Relaxed point defects in H3Al29In6P36 (P3m1)

Each is one defect in a periodic cell, named by the atoms that it adds and removes. Nearby atoms may have rearranged, and its site needn't be the most stable one. Unless it was free, the lattice is the bulk crystal's, which may come from another functional.

Al in place of one P atom (Al30H3In6P35, charge -1, atomic moments summing to 0.4 μB), loosely relaxed in r2SCAN:
74
Lattice="-5.8854 -10.1938 0 -11.7708 0 0 0 0 -12.8643" pbc="T T T"
Al -13.606 -10.158 -12.86
Al -9.715 -3.585 -12.856
Al -15.608 -6.904 -12.766
Al -13.772 -3.559 -12.847
P -5.898 -9.956 -10.827
P -13.624 -10.068 -10.488
P -9.949 -10.057 -10.502
P -11.762 -6.75 -10.495
P -7.96 -6.657 -10.522
P -9.805 -3.463 -10.492
P -13.687 -3.443 -10.477
P -5.862 -3.363 -10.469
P -15.518 -6.635 -10.397
Al -9.829 -7.83 -9.677
Al -11.749 -4.538 -9.667
Al -7.838 -4.476 -9.662
Al -5.896 -1.099 -9.666
In -9.875 -1.018 -9.747
In -1.933 -1.003 -9.746
Al -13.667 -7.846 -9.621
In -5.87 -7.773 -9.583
Al -3.878 -4.445 -9.613
P -9.821 -7.885 -7.283
P -11.767 -4.503 -7.274
P -7.834 -4.476 -7.265
P -5.897 -1.11 -7.271
P -13.732 -7.889 -7.232
P -3.93 -4.485 -7.222
P -9.834 -1.08 -7.16
P -1.968 -1.088 -7.163
P -5.898 -7.861 -7.066
Al -13.726 -10.151 -6.454
Al -9.846 -10.143 -6.478
Al -11.776 -6.762 -6.454
Al -9.812 -3.379 -6.469
Al -1.959 -3.385 -6.458
Al -5.91 -10.141 -6.382
Al -7.897 -6.731 -6.441
Al -3.912 -6.747 -6.378
Al -5.886 -3.36 -6.43
P -13.663 -10.111 -4.077
P -9.972 -10.091 -4.104
P -11.827 -6.773 -4.062
P -8.048 -6.691 -4.098
P -13.741 -3.534 -4.083
P -9.828 -3.491 -4.09
P -5.954 -10.048 -4.045
P -15.679 -6.775 -4.002
P -5.89 -3.392 -4.025
Al -9.901 -7.872 -3.255
Al -5.917 -1.119 -3.253
In -2.048 -1.145 -3.279
Al -13.74 -7.884 -3.23
Al -11.772 -4.559 -3.248
Al -3.925 -4.567 -3.22
Al -7.87 -4.516 -3.245
In -9.846 -1.108 -3.241
In -6.065 -7.755 -2.803
H -5.664 -9.61 -1.243
P -9.831 -7.93 -0.864
P -5.872 -1.192 -0.85
P -13.647 -7.931 -0.838
P -7.775 -4.631 -0.847
P -3.935 -4.65 -0.811
P -11.749 -4.533 -0.842
P -9.501 -1.354 -0.727
P -2.235 -1.323 -0.746
H -1.054 -0.703 -0.301
H -10.677 -0.787 -0.198
Al -7.793 -6.916 -0.099
Al -9.919 -10.151 -0.01
Al -5.751 -8.529 -0.043
Al -11.739 -6.792 -0.038
Al -5.856 -3.457 -0.015

Al in place of one H atom (Al30H2In6P36, charge +2), loosely relaxed in r2SCAN:
74
Lattice="-5.8854 -10.1938 0 -11.7708 0 0 0 0 -12.8643" pbc="T T T"
H -16.603 -9.605 -11.573
H -0.736 -0.451 -11.447
P -13.648 -10.157 -10.561
P -9.929 -10.087 -10.581
P -15.606 -6.762 -10.56
P -11.819 -6.835 -10.553
P -8.032 -6.716 -10.582
P -13.688 -3.567 -10.583
P -9.818 -3.614 -10.584
P -17.419 -10.075 -10.537
P -5.872 -3.405 -10.538
Al -13.722 -7.938 -9.702
Al -9.889 -7.883 -9.691
Al -11.759 -4.64 -9.693
Al -3.924 -4.557 -9.732
Al -7.826 -4.533 -9.724
Al -5.898 -1.142 -9.733
In -5.976 -7.704 -9.607
In -9.646 -1.344 -9.603
In -2.356 -1.369 -9.521
P -13.729 -7.943 -7.323
P -9.811 -7.924 -7.316
P -11.755 -4.555 -7.317
P -7.818 -4.53 -7.337
P -3.916 -4.529 -7.341
P -5.866 -1.153 -7.342
P -5.89 -7.906 -7.109
P -9.778 -1.169 -7.105
P -1.961 -1.144 -7.083
Al -13.675 -10.188 -6.503
Al -9.864 -10.161 -6.487
Al -15.647 -6.773 -6.505
Al -11.78 -6.814 -6.515
Al -7.893 -6.763 -6.489
Al -13.719 -3.48 -6.488
Al -9.79 -3.476 -6.489
Al -5.87 -3.406 -6.512
Al -17.623 -10.188 -6.445
P -13.617 -10.136 -4.135
P -9.958 -10.105 -4.122
P -11.797 -6.819 -4.121
P -15.574 -6.747 -4.136
P -8.009 -6.716 -4.126
P -13.717 -3.579 -4.123
P -9.809 -3.59 -4.127
P -5.875 -3.407 -4.109
P -0.012 -0.015 -4.089
Al -13.702 -7.925 -3.29
Al -9.876 -7.896 -3.286
In -5.911 -7.816 -3.324
Al -11.765 -4.618 -3.287
Al -3.928 -4.551 -3.298
Al -7.825 -4.529 -3.291
In -9.719 -1.223 -3.328
Al -5.895 -1.151 -3.297
In -2.085 -1.209 -3.331
P -13.736 -7.945 -0.895
P -9.829 -7.926 -0.897
P -11.767 -4.568 -0.897
P -7.824 -4.532 -0.898
P -3.931 -4.538 -0.898
P -5.882 -1.16 -0.898
P -5.898 -7.88 -0.763
P -9.762 -1.187 -0.766
P -2.011 -1.172 -0.757
Al -11.768 -0.012 -0.744
Al -13.688 -10.187 -0.083
Al -9.86 -10.168 -0.106
Al -15.654 -6.782 -0.083
Al -11.79 -6.819 -0.086
Al -7.909 -6.777 -0.094
Al -13.725 -3.472 -0.107
Al -9.81 -3.479 -0.095
Al -5.878 -3.41 -0.076

Al in place of one H atom (Al30H2In6P36, charge -2), relaxed in r2SCAN:
74
Lattice="-5.8854 -10.1938 0 -11.7708 0 0 0 0 -12.8643" pbc="T T T"
Al -14.013 -10.029 -12.759
Al -7.982 -6.777 -12.819
Al -9.849 -3.747 -12.802
P -11.718 -0.007 -10.8
P -9.971 -10.141 -10.517
P -11.822 -6.831 -10.503
P -15.61 -6.735 -10.504
P -13.761 -3.551 -10.514
P -5.93 -3.419 -10.479
P -13.644 -10.166 -10.437
P -8.019 -6.766 -10.449
P -9.854 -3.609 -10.442
In -1.974 -1.129 -9.764
In -5.898 -7.966 -9.688
Al -13.74 -7.933 -9.673
Al -9.914 -7.939 -9.66
Al -11.833 -4.63 -9.658
Al -3.956 -4.537 -9.665
In -9.837 -1.167 -9.664
Al -7.868 -4.565 -9.636
Al -5.901 -1.161 -9.646
P -9.859 -7.953 -7.265
P -13.764 -7.939 -7.267
P -11.821 -4.564 -7.266
P -3.972 -4.534 -7.257
P -7.864 -4.548 -7.245
P -5.917 -1.166 -7.245
P -2.009 -1.156 -7.171
P -5.923 -7.942 -7.126
P -9.845 -1.171 -7.105
Al -11.81 -6.815 -6.443
Al -7.919 -6.807 -6.445
Al -3.941 -6.794 -6.446
Al -9.852 -3.468 -6.44
Al -5.921 -3.412 -6.412
Al -2.004 -3.432 -6.443
Al -7.864 -0.005 -6.446
Al -3.983 -0.015 -6.434
Al -0.058 -0.028 -6.41
P -13.682 -10.124 -4.073
P -9.993 -10.135 -4.06
P -11.817 -6.806 -4.056
P -8.021 -6.753 -4.081
P -15.645 -6.749 -4.074
P -13.769 -3.547 -4.069
P -9.862 -3.528 -4.081
P -0.137 -0.032 -4.086
P -5.942 -3.401 -4.009
Al -13.748 -7.899 -3.223
Al -9.899 -7.915 -3.222
In -5.932 -7.906 -3.152
Al -11.8 -4.59 -3.231
Al -7.915 -4.555 -3.237
Al -3.965 -4.542 -3.22
In -9.843 -1.099 -3.184
Al -5.962 -1.123 -3.176
In -2.134 -1.207 -3.078
H -16.041 -9.485 -1.697
P -13.743 -7.844 -0.863
P -9.862 -7.958 -0.824
P -11.86 -4.572 -0.833
P -7.843 -4.587 -0.836
P -3.967 -4.463 -0.832
P -6.078 -1.063 -0.788
P -5.987 -7.654 -0.667
P -9.628 -1.618 -0.709
P -1.973 -1.074 -0.608
H -10.998 -1.209 -0.494
Al -11.812 -6.807 -0.056
Al -4.017 -0.065 -0.053
Al -16.539 -9.505 -0.025
Al -3.917 -6.708 -0.017
Al -5.945 -3.346 -0.035
Al -2.031 -3.334 -0.042

Al in place of one H atom (Al30H2In6P36, charge -4), loosely relaxed in r2SCAN:
74
Lattice="-5.8854 -10.1938 0 -11.7708 0 0 0 0 -12.8643" pbc="T T T"
Al -9.681 -10.049 -12.831
H -10.799 -1.83 -12.73
P -11.684 0 -10.75
P -15.575 -6.715 -10.559
P -13.581 -10.106 -10.506
P -9.872 -10.073 -10.464
P -11.755 -6.772 -10.523
P -7.936 -6.738 -10.487
P -13.74 -3.537 -10.55
P -9.781 -3.518 -10.516
P -5.927 -3.342 -10.544
Al -13.686 -7.888 -9.711
Al -9.83 -7.861 -9.657
In -5.853 -7.936 -9.697
Al -11.752 -4.547 -9.714
Al -7.833 -4.508 -9.683
Al -3.975 -4.502 -9.737
In -9.752 -1.127 -9.657
Al -5.868 -1.1 -9.679
In -1.915 -1.127 -9.734
P -13.756 -7.879 -7.296
P -9.85 -7.878 -7.264
P -11.801 -4.49 -7.3
P -7.88 -4.47 -7.262
P -3.998 -4.485 -7.309
P -5.932 -1.094 -7.266
P -2.035 -1.123 -7.167
P -5.919 -7.863 -7.145
P -9.846 -1.083 -7.108
Al -5.97 -10.147 -6.455
Al -11.812 -6.744 -6.46
Al -3.936 -6.736 -6.459
Al -2.022 -3.409 -6.482
Al -13.762 -10.126 -6.393
Al -9.898 -10.141 -6.432
Al -7.912 -6.719 -6.425
Al -9.857 -3.366 -6.389
Al -5.937 -3.339 -6.408
P -6.122 -10.102 -4.186
P -10.154 -10.07 -4.082
P -11.831 -6.742 -4.071
P -3.898 -6.706 -4.085
P -8.056 -6.577 -4.067
P -2.042 -3.53 -4.111
P -13.847 -10.086 -4.038
P -9.918 -3.344 -4.034
P -5.975 -3.333 -4.005
Al -13.749 -7.875 -3.256
Al -9.881 -7.863 -3.267
Al -11.802 -4.509 -3.268
In -2.228 -1.122 -3.323
In -6.018 -7.814 -3.178
Al -4.02 -4.502 -3.227
Al -7.976 -4.349 -3.065
Al -6.16 -1.095 -3.04
In -10.083 -0.941 -2.78
P -8.166 -1.989 -1.156
P -9.769 -7.891 -0.865
P -13.674 -7.848 -0.876
P -11.772 -4.498 -0.877
P -4.079 -4.484 -0.841
P -2.085 -1.251 -0.79
P -5.8 -8.08 -0.674
P -7.888 -4.827 -0.749
P -5.604 -0.954 -0.747
H -0.701 -0.881 -0.71
Al -3.923 -6.77 -0.103
Al -11.731 -6.747 -0.091
Al -2.044 -3.522 -0.086
Al -9.79 -3.284 -0.067
Al -6.21 -3.206 -0.147
Al -10.568 -0.078 -0.106
Al -13.819 -10.135 -0.042
Al -7.769 -6.964 -0.01

Al in place of one H atom (Al30H2In6P36, charge +1, atomic moments summing to 0.4 μB), loosely relaxed in r2SCAN:
74
Lattice="-5.8854 -10.1938 0 -11.7708 0 0 0 0 -12.8643" pbc="T T T"
H -0.558 -0.318 -11.703
H -16.434 -9.491 -11.496
P -13.622 -10.158 -10.559
P -9.899 -10.119 -10.568
P -11.81 -6.83 -10.552
P -15.592 -6.74 -10.561
P -8.022 -6.725 -10.573
P -9.821 -3.6 -10.576
P -13.697 -3.525 -10.57
P -17.433 -10.076 -10.535
P -5.88 -3.411 -10.539
Al -13.718 -7.936 -9.712
Al -9.887 -7.911 -9.711
Al -11.781 -4.625 -9.713
Al -7.836 -4.537 -9.723
Al -3.908 -4.524 -9.734
Al -5.864 -1.148 -9.733
In -5.947 -7.719 -9.611
In -9.652 -1.307 -9.611
In -2.054 -1.194 -9.591
P -13.744 -7.951 -7.325
P -9.827 -7.936 -7.325
P -11.773 -4.564 -7.326
P -7.834 -4.539 -7.331
P -3.935 -4.542 -7.34
P -5.887 -1.161 -7.339
P -5.906 -7.921 -7.106
P -9.8 -1.175 -7.106
P -1.993 -1.166 -7.078
Al -9.874 -10.18 -6.498
Al -15.667 -6.784 -6.501
Al -11.791 -6.821 -6.52
Al -7.908 -6.777 -6.493
Al -13.74 -3.482 -6.498
Al -9.81 -3.481 -6.493
Al -5.882 -3.412 -6.512
Al -7.81 -0.005 -6.501
Al -0.011 -0.02 -6.452
P -13.637 -10.149 -4.13
P -9.971 -10.112 -4.129
P -15.595 -6.76 -4.129
P -11.806 -6.827 -4.121
P -8.014 -6.728 -4.124
P -13.729 -3.59 -4.13
P -9.819 -3.589 -4.126
P -5.887 -3.416 -4.106
P -0.026 -0.024 -4.112
Al -13.715 -7.934 -3.29
Al -9.885 -7.907 -3.284
In -5.925 -7.85 -3.306
Al -11.777 -4.622 -3.287
Al -3.935 -4.559 -3.293
Al -7.838 -4.539 -3.289
In -9.753 -1.219 -3.308
Al -5.904 -1.156 -3.292
In -2.09 -1.215 -3.339
P -13.745 -7.952 -0.895
P -9.836 -7.937 -0.895
P -11.778 -4.571 -0.896
P -7.834 -4.539 -0.895
P -3.935 -4.548 -0.895
P -5.893 -1.161 -0.895
P -5.908 -7.889 -0.755
P -9.773 -1.193 -0.755
P -2.03 -1.185 -0.788
Al -11.777 -0.017 -0.541
Al -9.862 -10.182 -0.085
Al -15.667 -6.796 -0.071
Al -11.797 -6.824 -0.084
Al -7.915 -6.784 -0.085
Al -13.736 -3.468 -0.086
Al -9.819 -3.483 -0.087
Al -5.882 -3.413 -0.077
Al -7.819 0 -0.07

Al in place of one H atom (Al30H2In6P36, charge -1, atomic moments summing to 0.3 μB), loosely relaxed in r2SCAN:
74
Lattice="-5.8854 -10.1938 0 -11.7708 0 0 0 0 -12.8643" pbc="T T T"
Al -13.486 -10.141 -12.827
Al -9.748 -3.617 -12.829
H -10.298 -0.765 -12.801
P -0.055 -0.018 -10.719
P -13.626 -10.11 -10.474
P -9.978 -10.098 -10.493
P -11.811 -6.793 -10.504
P -15.605 -6.743 -10.498
P -8.016 -6.721 -10.498
P -13.749 -3.552 -10.498
P -9.832 -3.581 -10.478
P -5.91 -3.395 -10.485
Al -13.711 -7.893 -9.654
Al -9.895 -7.886 -9.662
In -5.931 -7.913 -9.693
Al -3.953 -4.537 -9.67
In -9.819 -1.159 -9.716
In -2.046 -1.155 -9.687
Al -11.799 -4.598 -9.65
Al -7.854 -4.535 -9.643
Al -5.909 -1.137 -9.647
P -13.748 -7.92 -7.262
P -9.845 -7.912 -7.27
P -11.791 -4.535 -7.257
P -3.949 -4.525 -7.271
P -5.91 -1.141 -7.254
P -7.857 -4.517 -7.248
P -5.908 -7.917 -7.136
P -9.83 -1.129 -7.148
P -2.001 -1.135 -7.131
Al -9.864 -10.168 -6.456
Al -7.899 -6.776 -6.457
Al -3.923 -6.779 -6.45
Al -13.741 -10.18 -6.444
Al -5.92 -10.188 -6.436
Al -11.8 -6.791 -6.443
Al -9.833 -3.41 -6.44
Al -5.898 -3.398 -6.442
Al -1.985 -3.426 -6.447
P -5.939 -10.182 -4.114
P -13.685 -10.135 -4.069
P -9.972 -10.094 -4.089
P -15.618 -6.745 -4.075
P -8.013 -6.707 -4.089
P -13.746 -3.53 -4.073
P -9.837 -3.495 -4.063
P -11.813 -6.786 -4.046
P -5.899 -3.393 -4.04
Al -5.924 -1.119 -3.254
Al -13.724 -7.916 -3.239
Al -9.885 -7.888 -3.24
In -5.942 -7.852 -3.193
Al -11.781 -4.566 -3.237
Al -7.871 -4.51 -3.249
Al -3.937 -4.54 -3.238
In -2.08 -1.157 -3.199
In -9.835 -1.129 -3.098
H -11.439 -0.309 -1.568
P -7.805 -4.575 -0.867
P -5.826 -1.164 -0.871
P -13.751 -7.933 -0.841
P -9.86 -7.905 -0.844
P -11.782 -4.504 -0.839
P -3.933 -4.542 -0.842
P -5.948 -7.758 -0.662
P -2.186 -1.176 -0.666
P -9.25 -1.432 -0.623
Al -6.233 -10.03 -0.193
Al -9.917 -10.138 -0.002
Al -11.816 -6.766 -0.048
Al -7.948 -6.753 -0.002
Al -3.907 -6.768 -0.005
Al -5.892 -3.403 -0.035
Al -1.997 -3.438 -0.004

Al in place of one H atom (Al30H2In6P36, charge -3, atomic moments summing to 0.3 μB), loosely relaxed in r2SCAN:
74
Lattice="-5.8854 -10.1938 0 -11.7708 0 0 0 0 -12.8643" pbc="T T T"
Al -9.855 -3.312 -12.862
Al -9.675 -10.029 -12.842
H -10.922 -1.888 -12.646
P -17.567 -10.177 -10.758
P -13.601 -10.071 -10.492
P -9.876 -10.068 -10.477
P -11.762 -6.764 -10.517
P -15.578 -6.692 -10.546
P -7.937 -6.721 -10.507
P -13.741 -3.528 -10.545
P -9.794 -3.529 -10.478
P -5.936 -3.328 -10.544
Al -13.692 -7.857 -9.685
Al -9.83 -7.851 -9.671
In -5.858 -7.918 -9.705
Al -11.766 -4.548 -9.688
Al -7.832 -4.505 -9.673
Al -3.981 -4.481 -9.73
In -9.765 -1.13 -9.656
Al -5.881 -1.089 -9.685
In -1.912 -1.12 -9.746
P -13.758 -7.878 -7.276
P -9.85 -7.87 -7.281
P -11.802 -4.491 -7.282
P -7.878 -4.474 -7.255
P -3.999 -4.475 -7.305
P -5.938 -1.085 -7.271
P -5.91 -7.869 -7.155
P -2.023 -1.116 -7.181
P -9.838 -1.084 -7.111
Al -9.889 -10.133 -6.472
Al -5.957 -10.148 -6.458
Al -11.81 -6.747 -6.455
Al -7.902 -6.733 -6.452
Al -3.937 -6.729 -6.456
Al -2.021 -3.404 -6.484
Al -13.764 -10.128 -6.382
Al -9.853 -3.366 -6.39
Al -5.939 -3.335 -6.414
P -6.067 -10.138 -4.178
P -10.114 -10.063 -4.119
P -11.828 -6.753 -4.064
P -3.892 -6.706 -4.081
P -8.03 -6.647 -4.093
P -13.813 -3.54 -4.115
P -13.835 -10.106 -4.011
P -9.899 -3.377 -4.023
P -5.981 -3.336 -4.005
In -2.204 -1.133 -3.354
Al -13.751 -7.879 -3.253
Al -9.881 -7.867 -3.265
Al -11.807 -4.521 -3.265
In -5.983 -7.849 -3.173
Al -4.02 -4.503 -3.22
Al -7.961 -4.454 -3.147
Al -6.08 -1.072 -3.111
In -10.041 -1.004 -2.79
P -9.771 -7.871 -0.866
P -13.7 -7.844 -0.861
P -11.799 -4.506 -0.875
P -8.25 -1.927 -0.929
P -7.907 -4.783 -0.812
P -4.09 -4.461 -0.835
P -2.105 -1.247 -0.815
P -5.584 -0.958 -0.796
H -0.716 -0.858 -0.805
P -5.783 -8.068 -0.662
Al -10.689 -0.199 -0.163
Al -11.745 -6.745 -0.076
Al -3.935 -6.73 -0.084
Al -2.052 -3.511 -0.078
Al -6.235 -3.19 -0.131
Al -13.588 -10.096 -0.012
Al -7.763 -6.921 -0.033

P in place of one In atom (Al29H3In5P37, charge +2), loosely relaxed in r2SCAN:
74
Lattice="-5.8854 -10.1938 0 -11.7708 0 0 0 0 -12.8643" pbc="T T T"
Al -13.741 -3.514 -12.86
Al -9.788 -3.521 -12.861
Al -15.666 -6.78 -12.841
Al -7.87 -6.779 -12.84
P -5.91 -9.874 -10.597
P -13.637 -10.142 -10.504
P -9.935 -10.116 -10.506
P -11.783 -6.799 -10.49
P -13.728 -3.529 -10.485
P -9.813 -3.539 -10.485
P -5.88 -3.37 -10.481
P -7.75 -6.831 -10.38
P -4.034 -6.848 -10.378
In -9.829 -1.091 -9.653
Al -13.696 -7.958 -9.63
Al -9.849 -7.943 -9.625
P -5.894 -7.948 -9.637
Al -11.776 -4.59 -9.647
Al -7.795 -4.488 -9.63
Al -3.967 -4.505 -9.631
Al -5.892 -1.121 -9.644
In -1.987 -1.077 -9.64
P -5.882 -7.879 -7.361
P -13.711 -7.93 -7.264
P -9.819 -7.919 -7.26
P -11.762 -4.539 -7.265
P -7.825 -4.484 -7.263
P -3.93 -4.493 -7.261
P -5.876 -1.136 -7.259
P -9.783 -1.142 -7.121
P -1.978 -1.137 -7.112
Al -15.628 -6.742 -6.515
Al -7.906 -6.731 -6.517
Al -11.766 -0.015 -6.511
Al -13.695 -10.182 -6.444
Al -9.841 -10.171 -6.442
Al -11.77 -6.785 -6.444
Al -13.717 -3.432 -6.449
Al -9.813 -3.432 -6.445
Al -5.878 -3.378 -6.419
P -5.9 -10.168 -4.153
P -13.624 -10.121 -4.074
P -9.942 -10.095 -4.073
P -15.582 -6.738 -4.136
P -7.976 -6.718 -4.137
P -9.812 -3.551 -4.073
P -13.72 -3.546 -4.077
P -11.784 -6.803 -4.045
P -5.877 -3.395 -4.019
In -5.898 -7.84 -3.304
In -9.772 -1.165 -3.277
In -2.037 -1.163 -3.282
Al -13.708 -7.906 -3.24
Al -9.845 -7.887 -3.238
Al -11.769 -4.588 -3.236
Al -7.837 -4.534 -3.249
Al -3.917 -4.546 -3.248
Al -5.888 -1.125 -3.245
P -5.878 -1.156 -0.852
P -13.741 -7.922 -0.815
P -9.795 -7.91 -0.815
P -5.882 -7.742 -0.776
P -7.817 -4.559 -0.825
P -3.937 -4.559 -0.821
P -11.764 -4.546 -0.838
P -9.608 -1.267 -0.73
P -2.158 -1.257 -0.731
H -5.863 -9.081 -0.35
H -10.746 -0.607 -0.214
H -1.01 -0.607 -0.224
Al -13.639 -10.17 -0.005
Al -9.9 -10.156 -0.008
Al -11.773 -6.794 -0.031
Al -5.88 -3.401 -0.017

P in place of one In atom (Al29H3In5P37, charge -2), loosely relaxed in r2SCAN:
74
Lattice="-5.8854 -10.1938 0 -11.7708 0 0 0 0 -12.8643" pbc="T T T"
Al -13.718 -3.487 -12.822
Al -9.789 -3.492 -12.828
Al -7.757 -0.012 -12.841
Al -4.002 -0.002 -12.843
P -5.91 -10.158 -10.78
P -13.654 -10.163 -10.469
P -9.929 -10.144 -10.47
P -15.601 -6.774 -10.521
P -11.772 -6.815 -10.476
P -7.945 -6.75 -10.535
P -9.811 -3.524 -10.453
P -5.878 -3.423 -10.458
P -13.706 -3.534 -10.447
Al -13.698 -7.928 -9.668
Al -9.836 -7.914 -9.668
Al -3.907 -4.569 -9.656
Al -5.899 -1.153 -9.651
In -5.895 -7.975 -9.595
Al -11.755 -4.601 -9.632
Al -7.845 -4.557 -9.649
In -9.911 -1.097 -9.622
In -1.918 -1.106 -9.631
P -13.715 -7.948 -7.27
P -9.805 -7.947 -7.269
P -3.911 -4.56 -7.256
P -5.889 -1.161 -7.267
P -11.759 -4.559 -7.24
P -7.836 -4.555 -7.245
P -9.834 -1.138 -7.059
P -1.957 -1.15 -7.072
P -5.879 -7.908 -7.044
Al -5.873 -3.42 -6.455
Al -15.636 -6.807 -6.379
Al -11.76 -6.827 -6.441
Al -7.896 -6.805 -6.364
Al -13.729 -3.453 -6.4
Al -9.798 -3.445 -6.401
Al -7.83 -0.01 -6.434
Al -3.955 -0.009 -6.437
Al -5.911 -10.175 -6.221
P -13.661 -10.191 -4.06
P -9.953 -10.173 -4.069
P -11.776 -6.83 -4.054
P -5.88 -3.415 -4.063
P -15.383 -6.757 -4.029
P -8.123 -6.779 -4.03
P -13.75 -3.564 -4.032
P -9.787 -3.534 -4.032
P -5.971 -9.833 -3.923
Al -11.762 -4.598 -3.258
Al -5.906 -1.178 -3.268
In -1.925 -1.151 -3.319
In -9.953 -1.105 -3.302
Al -13.624 -7.982 -3.23
Al -9.9 -7.965 -3.245
P -5.811 -6.882 -3.181
Al -7.796 -4.612 -3.229
Al -3.985 -4.621 -3.214
H -5.872 -8.974 -1.09
P -5.847 -7.547 -1.087
P -13.688 -7.963 -0.827
P -9.815 -7.962 -0.837
P -11.755 -4.558 -0.832
P -7.833 -4.517 -0.824
P -3.9 -4.516 -0.818
P -5.875 -1.176 -0.846
P -9.618 -1.257 -0.737
P -2.147 -1.259 -0.744
H -1.044 -0.557 -0.213
Al -15.612 -6.76 -0.05
Al -7.889 -6.761 -0.072
H -10.703 -0.58 -0.126
Al -11.753 -6.814 -0.013
Al -5.871 -3.424 0.001

P in place of one In atom (Al29H3In5P37, charge -4), loosely relaxed in r2SCAN:
74
Lattice="-5.8854 -10.1938 0 -11.7708 0 0 0 0 -12.8643" pbc="T T T"
Al -13.687 -3.394 -12.86
Al -11.627 -6.875 -12.84
Al -7.75 -0.003 -12.818
Al -9.711 -3.656 -12.743
Al -7.655 -6.821 -12.646
H -6.29 -9.362 -11.478
P -8.982 -6.441 -10.792
P -6.206 -6.693 -10.554
P -3.934 -6.641 -10.578
P -13.836 -10.186 -10.468
P -11.999 -6.882 -10.472
P -13.651 -3.494 -10.488
P -5.877 -3.366 -10.489
P -4.095 -0.058 -10.497
P -9.74 -3.467 -10.408
P -6.178 -9.008 -10.09
In -10.346 -0.993 -9.819
Al -10.081 -8.074 -9.666
Al -13.934 -7.955 -9.686
Al -7.662 -4.82 -9.719
Al -11.703 -4.635 -9.74
Al -3.869 -4.452 -9.728
Al -6.001 -1.137 -9.696
In -1.739 -0.981 -9.741
P -13.762 -7.973 -7.28
P -9.83 -8.009 -7.276
P -11.759 -4.602 -7.3
P -7.814 -4.619 -7.31
P -3.91 -4.56 -7.305
P -5.927 -1.188 -7.282
P -9.851 -1.181 -7.187
P -5.876 -7.98 -7.145
P -1.974 -1.177 -7.137
Al -11.778 -6.862 -6.489
Al -7.818 -6.878 -6.504
Al -3.964 -6.842 -6.5
Al -13.716 -3.453 -6.479
Al -9.784 -3.474 -6.531
Al -5.885 -3.464 -6.502
Al -3.96 -0.071 -6.47
Al -7.888 -0.048 -6.498
Al -0.012 -0.008 -6.408
P -13.651 -10.183 -4.101
P -11.759 -6.862 -4.07
P -15.535 -6.76 -4.12
P -8.014 -6.783 -4.112
P -13.674 -3.575 -4.081
P -9.775 -3.611 -4.116
P -5.865 -3.452 -4.072
P -11.82 -0.107 -4.065
P -4.04 -0.001 -4.085
In -5.88 -7.913 -3.383
Al -3.875 -4.568 -3.258
Al -13.678 -7.958 -3.239
Al -9.851 -7.992 -3.195
Al -11.728 -4.648 -3.218
Al -7.817 -4.606 -3.232
In -9.785 -1.24 -3.217
Al -5.9 -1.175 -3.245
In -2.061 -1.24 -3.038
P -13.639 -7.969 -0.851
P -5.749 -7.764 -0.87
P -3.864 -4.509 -0.871
P -9.69 -8.009 -0.831
P -11.716 -4.604 -0.813
P -7.743 -4.631 -0.839
P -5.865 -1.181 -0.848
P -9.559 -1.377 -0.686
P -1.867 -1.128 -0.555
H -5.669 -9.125 -0.527
H -10.758 -0.785 -0.224
Al -15.536 -6.734 -0.055
Al -5.849 -3.439 -0.013
Al -3.893 -0.073 -0.015

P in place of one In atom (Al29H3In5P37, charge +1, atomic moments summing to 0.4 μB), loosely relaxed in r2SCAN:
74
Lattice="-5.8854 -10.1938 0 -11.7708 0 0 0 0 -12.8643" pbc="T T T"
Al -13.632 -10.169 -12.858
Al -9.909 -10.163 -12.861
Al -15.616 -6.765 -12.821
Al -7.896 -6.78 -12.816
Al -13.737 -3.512 -12.85
Al -9.786 -3.518 -12.846
P -5.937 -9.839 -10.57
P -13.627 -10.131 -10.495
P -9.953 -10.122 -10.498
P -11.77 -6.783 -10.502
P -13.71 -3.492 -10.481
P -9.815 -3.499 -10.475
P -5.874 -3.408 -10.477
P -15.66 -6.817 -10.42
P -7.868 -6.833 -10.399
Al -13.672 -7.919 -9.66
Al -11.768 -4.578 -9.658
Al -7.821 -4.523 -9.652
Al -3.92 -4.533 -9.659
Al -5.899 -1.149 -9.655
In -9.858 -1.041 -9.659
Al -9.871 -7.926 -9.649
P -5.911 -7.89 -9.611
In -1.973 -1.047 -9.639
P -13.707 -7.933 -7.278
P -9.828 -7.925 -7.271
P -5.897 -7.918 -7.285
P -11.763 -4.541 -7.268
P -7.829 -4.506 -7.273
P -3.928 -4.51 -7.276
P -5.883 -1.15 -7.265
P -9.795 -1.142 -7.115
P -1.98 -1.142 -7.102
Al -13.701 -10.184 -6.458
Al -9.847 -10.176 -6.454
Al -15.649 -6.77 -6.53
Al -11.773 -6.792 -6.451
Al -7.898 -6.759 -6.515
Al -13.724 -3.44 -6.456
Al -9.807 -3.436 -6.454
Al -11.774 -0.013 -6.465
Al -5.879 -3.397 -6.438
P -5.903 -10.168 -4.109
P -13.625 -10.129 -4.084
P -9.947 -10.105 -4.082
P -11.782 -6.803 -4.051
P -15.58 -6.743 -4.144
P -7.983 -6.724 -4.131
P -13.718 -3.547 -4.081
P -9.812 -3.549 -4.077
P -5.878 -3.405 -4.031
Al -13.706 -7.911 -3.251
In -5.897 -7.826 -3.279
Al -3.912 -4.552 -3.254
In -9.771 -1.167 -3.263
In -2.043 -1.167 -3.27
Al -9.85 -7.897 -3.242
Al -11.767 -4.588 -3.236
Al -7.841 -4.541 -3.247
Al -5.891 -1.135 -3.247
P -5.881 -1.169 -0.851
P -13.725 -7.933 -0.838
P -9.798 -7.925 -0.829
P -5.871 -7.704 -0.751
P -7.823 -4.562 -0.826
P -3.927 -4.552 -0.834
P -11.76 -4.548 -0.838
P -9.603 -1.266 -0.721
P -2.163 -1.257 -0.725
H -5.846 -9.052 -0.352
H -10.741 -0.605 -0.204
H -1.019 -0.593 -0.222
Al -11.767 -6.802 -0.033
Al -5.878 -3.417 -0.011
